Relaxed structures: I4/mmm XeF2(110) on F-43m GaN(110)

4 cells of XeF2(110) on 6 of GaN(110), with [3-3-1] along [1-1-4]; the film is strained by +4.8% and +0.1% in the plane and −1.1% along its normal. The learned potential PET-MAD placed the film on the substrate, for up to three pairs of terminations. DFT then relaxed up to 6 Å on each side of the interface, with the rest of the substrate held and the rest of the film rigid, and the same atoms of each slab alone.

The interface (56 F, 72 Ga, 72 N and 28 Xe atoms), relaxed in r2SCAN+rVV10:
228
Lattice="3.1795 8.993 0 -9.5386 0 0 0 0 51.84" pbc="T T F"
N -6.356 3.362 6.662
N -3.177 3.362 6.662
N 0.003 3.362 6.662
N -6.356 7.858 6.662
N -3.177 7.858 6.662
N 0.003 7.858 6.662
Ga -7.947 2.466 6.89
Ga -4.767 2.466 6.89
Ga -1.588 2.466 6.89
Ga -4.767 6.962 6.89
Ga -1.588 6.962 6.89
Ga 1.592 6.962 6.89
Ga -6.357 0.015 8.22
Ga -3.177 0.015 8.22
Ga 0.002 0.015 8.22
Ga -6.357 4.512 8.22
Ga -3.178 4.512 8.22
Ga 0.002 4.512 8.22
N -7.947 1.116 8.26
N -4.768 1.116 8.26
N -1.588 1.116 8.26
N -4.768 5.612 8.26
N -1.588 5.612 8.26
N 1.591 5.612 8.26
N -6.358 3.382 9.845
N -3.179 3.382 9.845
N 0.001 3.382 9.845
N -6.358 7.878 9.845
N -3.179 7.878 9.845
N 0.001 7.878 9.845
Ga -7.948 2.258 9.872
Ga -4.768 2.258 9.872
Ga -1.589 2.258 9.872
Ga -4.768 6.754 9.872
Ga -1.589 6.754 9.872
Ga 1.591 6.754 9.872
Ga -6.359 0 11.438
Ga -3.179 0 11.438
Ga 0 0 11.438
N -7.949 1.124 11.438
N -4.769 1.124 11.438
N -1.59 1.124 11.438
Ga -6.359 4.497 11.438
Ga -3.18 4.497 11.438
Ga 0 4.497 11.438
N -4.769 5.621 11.438
N -1.59 5.621 11.438
N 1.59 5.621 11.438
Ga -7.949 2.248 13.027
Ga -4.769 2.248 13.027
Ga -1.59 2.248 13.027
N -6.359 3.372 13.027
N -3.179 3.372 13.027
N 0 3.372 13.027
Ga -4.769 6.745 13.027
Ga -1.59 6.745 13.027
Ga 1.59 6.745 13.027
N -6.359 7.869 13.027
N -3.18 7.869 13.027
N 0 7.869 13.027
Ga -6.359 0 14.617
Ga -3.179 0 14.617
Ga 0 0 14.617
N -7.949 1.124 14.617
N -4.769 1.124 14.617
N -1.59 1.124 14.617
Ga -6.359 4.497 14.617
Ga -3.18 4.497 14.617
Ga 0 4.497 14.617
N -4.769 5.621 14.617
N -1.59 5.621 14.617
N 1.59 5.621 14.617
Ga -7.949 2.248 16.207
Ga -4.769 2.248 16.207
Ga -1.59 2.248 16.207
N -6.359 3.372 16.207
N -3.179 3.372 16.207
N 0 3.372 16.207
Ga -4.769 6.745 16.207
Ga -1.59 6.745 16.207
Ga 1.59 6.745 16.207
N -6.359 7.869 16.207
N -3.18 7.869 16.207
N 0 7.869 16.207
Ga -6.359 0 17.797
Ga -3.179 0 17.797
Ga 0 0 17.797
N -7.949 1.124 17.797
N -4.769 1.124 17.797
N -1.59 1.124 17.797
Ga -6.359 4.497 17.797
Ga -3.18 4.497 17.797
Ga 0 4.497 17.797
N -4.769 5.621 17.797
N -1.59 5.621 17.797
N 1.59 5.621 17.797
Ga -7.943 2.248 19.379
Ga -4.767 2.248 19.386
Ga -1.594 2.242 19.383
N -6.357 3.376 19.38
N -3.175 3.377 19.383
N -0.002 3.369 19.372
Ga -4.767 6.747 19.383
Ga -1.592 6.744 19.396
Ga 1.592 6.747 19.389
N -6.357 7.864 19.376
N -3.176 7.865 19.38
N -0.002 7.864 19.393
N -7.944 1.104 20.934
N -4.765 1.107 20.948
N -1.588 1.1 20.942
Ga 0.007 4.516 20.929
Ga -6.357 4.509 20.976
Ga -3.186 4.5 20.98
N -4.766 5.63 20.956
N -1.589 5.633 21.01
N 1.589 5.639 20.974
Ga -6.354 8.973 20.976
Ga -3.175 8.978 20.982
Ga 0.002 8.976 20.997
Ga -7.928 2.239 22.537
Ga -1.595 2.232 22.546
N -3.177 3.341 22.53
N -0.001 3.33 22.485
N -6.361 3.363 22.525
Ga -4.787 2.246 22.559
Ga -4.758 6.724 22.609
Ga 1.611 6.73 22.643
Ga -1.597 6.779 22.619
N -6.348 7.842 22.573
N -3.18 7.856 22.582
N 0.009 7.852 22.637
Ga 0.096 4.583 23.879
N -4.79 1.043 24.012
N -7.968 1.082 24.005
N -1.562 1.092 24.037
N -4.761 5.49 24.024
Ga -6.397 0.11 24.149
Ga 0.003 0.125 24.064
Ga -3.158 0.191 24.112
Ga -3.227 4.438 24.135
N -1.564 5.473 24.142
Ga -6.365 4.505 24.153
N 1.605 5.558 24.152
F -6.291 3.448 25.603
F -3.022 3.48 25.629
F -3.406 8.117 25.648
F -6.53 8.102 25.712
F -0.004 8.833 26.05
Xe -1.318 6.164 26.24
Xe -5.79 6.581 27.027
Xe -4.401 1.262 27.197
Xe 0.252 2.494 27.155
F -5.151 5.187 28.223
F -1.048 6.852 28.173
F -5.412 2.494 28.298
Xe -1.933 0.663 30.431
F -3.483 1.944 30.404
F -1.219 3.936 30.417
F 2.799 8.373 30.383
Xe -2.755 5.237 30.47
F -4.294 6.541 30.508
F -2.009 8.477 30.536
Xe -6.793 0.691 30.58
F -8.384 1.926 30.565
F -6.022 3.864 30.596
Xe -7.539 5.179 30.581
F 0.496 6.506 30.577
F -7.941 1.663 33.41
F -3.171 1.663 33.41
Xe -4.755 2.947 33.412
Xe 0.015 2.947 33.412
F -6.338 4.231 33.413
F -1.568 4.231 33.413
F -3.966 6.16 33.41
F 0.803 6.16 33.41
Xe -5.549 7.444 33.412
Xe -0.78 7.444 33.412
F -2.363 8.727 33.413
F 2.406 8.727 33.413
Xe -6.742 0.699 36.288
Xe -1.972 0.699 36.288
F -8.325 1.983 36.29
F -3.556 1.983 36.29
F -5.954 3.912 36.286
F -1.184 3.912 36.286
Xe -7.537 5.196 36.288
Xe -2.767 5.196 36.288
F -4.351 6.479 36.29
F 0.419 6.479 36.29
F -1.979 8.408 36.286
F 2.79 8.408 36.286
F -7.941 1.663 39.163
F -3.171 1.663 39.163
Xe -4.755 2.947 39.165
Xe 0.015 2.947 39.165
F -6.338 4.231 39.167
F -1.568 4.231 39.167
F -3.966 6.16 39.163
F 0.803 6.16 39.163
Xe -5.549 7.444 39.165
Xe -0.78 7.444 39.165
F -2.363 8.727 39.167
F 2.406 8.727 39.167
Xe -6.749 0.693 42.103
Xe -1.98 0.693 42.103
F -8.324 1.977 42.123
F -3.555 1.977 42.123
F -5.965 3.912 42.12
F -1.196 3.912 42.12
Xe -7.544 5.189 42.103
Xe -2.775 5.189 42.103
F -4.349 6.473 42.123
F 0.42 6.473 42.123
F -1.991 8.409 42.12
F 2.779 8.409 42.12
F -7.962 1.656 45.11
F -3.193 1.656 45.11
Xe -4.76 2.941 45.068
Xe 0.009 2.941 45.068
F -6.325 4.227 45.086
F -1.556 4.227 45.086
F -3.988 6.153 45.11
F 0.781 6.153 45.11
Xe -5.555 7.438 45.068
Xe -0.785 7.438 45.068
F -2.351 8.724 45.086
F 2.418 8.724 45.086

The strained slab of I4/mmm XeF2(110) alone (56 F and 28 Xe atoms), relaxed in r2SCAN+rVV10:
84
Lattice="3.1795 8.993 0 -9.5386 0 0 0 0 30.72" pbc="T T F"
F -7.949 1.714 6.584
F -3.187 1.709 6.591
Xe -4.746 2.983 6.61
Xe 0.037 2.997 6.605
F -6.297 4.261 6.602
F -1.523 4.266 6.592
F -3.982 6.206 6.591
F 0.786 6.21 6.589
Xe -5.538 7.485 6.605
Xe -0.776 7.476 6.611
F -2.326 8.757 6.599
F 2.441 8.756 6.599
Xe -6.74 0.744 9.541
Xe -1.964 0.747 9.536
F -8.294 2.026 9.544
F -3.525 2.023 9.539
F -5.964 3.968 9.545
F -1.201 3.969 9.544
Xe -7.528 5.241 9.546
Xe -2.762 5.244 9.541
F -4.323 6.519 9.539
F 0.454 6.519 9.544
F -1.994 8.468 9.543
F 2.78 8.462 9.539
F -7.931 1.71 12.483
F -3.161 1.71 12.483
Xe -4.745 2.994 12.485
Xe 0.025 2.994 12.485
F -6.328 4.278 12.487
F -1.558 4.278 12.487
F -3.956 6.207 12.483
F 0.813 6.207 12.483
Xe -5.539 7.491 12.485
Xe -0.77 7.491 12.485
F -2.353 8.774 12.487
F 2.416 8.774 12.487
Xe -6.732 0.746 15.362
Xe -1.962 0.746 15.362
F -8.315 2.03 15.364
F -3.546 2.03 15.364
F -5.944 3.958 15.36
F -1.174 3.958 15.36
Xe -7.527 5.242 15.362
Xe -2.757 5.242 15.362
F -4.34 6.526 15.364
F 0.429 6.526 15.364
F -1.969 8.455 15.36
F 2.8 8.455 15.36
F -7.931 1.71 18.236
F -3.161 1.71 18.236
Xe -4.745 2.994 18.238
Xe 0.025 2.994 18.238
F -6.328 4.278 18.24
F -1.558 4.278 18.24
F -3.956 6.207 18.236
F 0.813 6.207 18.236
Xe -5.539 7.491 18.238
Xe -0.77 7.491 18.238
F -2.353 8.774 18.24
F 2.416 8.774 18.24
Xe -6.739 0.74 21.177
Xe -1.97 0.74 21.177
F -8.314 2.023 21.197
F -3.545 2.023 21.197
F -5.955 3.959 21.193
F -1.186 3.959 21.193
Xe -7.534 5.236 21.177
Xe -2.765 5.236 21.177
F -4.34 6.52 21.197
F 0.43 6.52 21.197
F -1.981 8.456 21.193
F 2.788 8.456 21.193
Xe -4.75 2.988 24.142
Xe 0.019 2.988 24.142
Xe -5.545 7.485 24.142
Xe -0.776 7.485 24.142
F -7.952 1.703 24.184
F -3.183 1.703 24.184
F -6.316 4.274 24.16
F -1.546 4.274 24.16
F -3.978 6.2 24.184
F 0.791 6.2 24.184
F -2.341 8.771 24.16
F 2.428 8.771 24.16
